Relaxed structures from a DFT study of gaseous i-C4H10; name: isobutane

They can include metastable forms and fragments. An ion may have rearranged or come apart. Learned potentials proposed many of the starting structures.

The neutral form of the molecule with SMILES CC(C)C (4 C and 10 H atoms, singlet), relaxed in ωB97X-D3(BJ):
14
pbc="F F F"
C -0.638 1.287 -0.258
C 0.026 0.072 0.397
C -0.821 -1.188 0.205
C 1.446 -0.133 -0.137
H -0.048 2.204 -0.096
H -1.649 1.459 0.146
H -0.733 1.138 -1.347
H 0.098 0.27 1.483
H -0.923 -1.429 -0.868
H -0.364 -2.06 0.701
H -1.835 -1.058 0.616
H 2.071 0.76 0.027
H 1.429 -0.334 -1.223
H 1.941 -0.987 0.353

The cation of the molecule with SMILES CC(C)C (4 C and 10 H atoms, charge +1, doublet), relaxed in ωB97X-D3(BJ):
14
pbc="F F F"
C -0.78 1.355 0.476
C 0.176 -0.283 0.33
C -0.786 -1.216 -0.305
C 1.429 0.083 -0.375
H -0.937 1.567 -0.589
H -1.658 1.043 1.05
H -0.053 1.985 1
H 0.255 -0.357 1.43
H -0.301 -2.216 -0.237
H -0.948 -1.014 -1.375
H -1.74 -1.302 0.233
H 1.994 0.889 0.115
H 2.068 -0.826 -0.31
H 1.281 0.293 -1.445
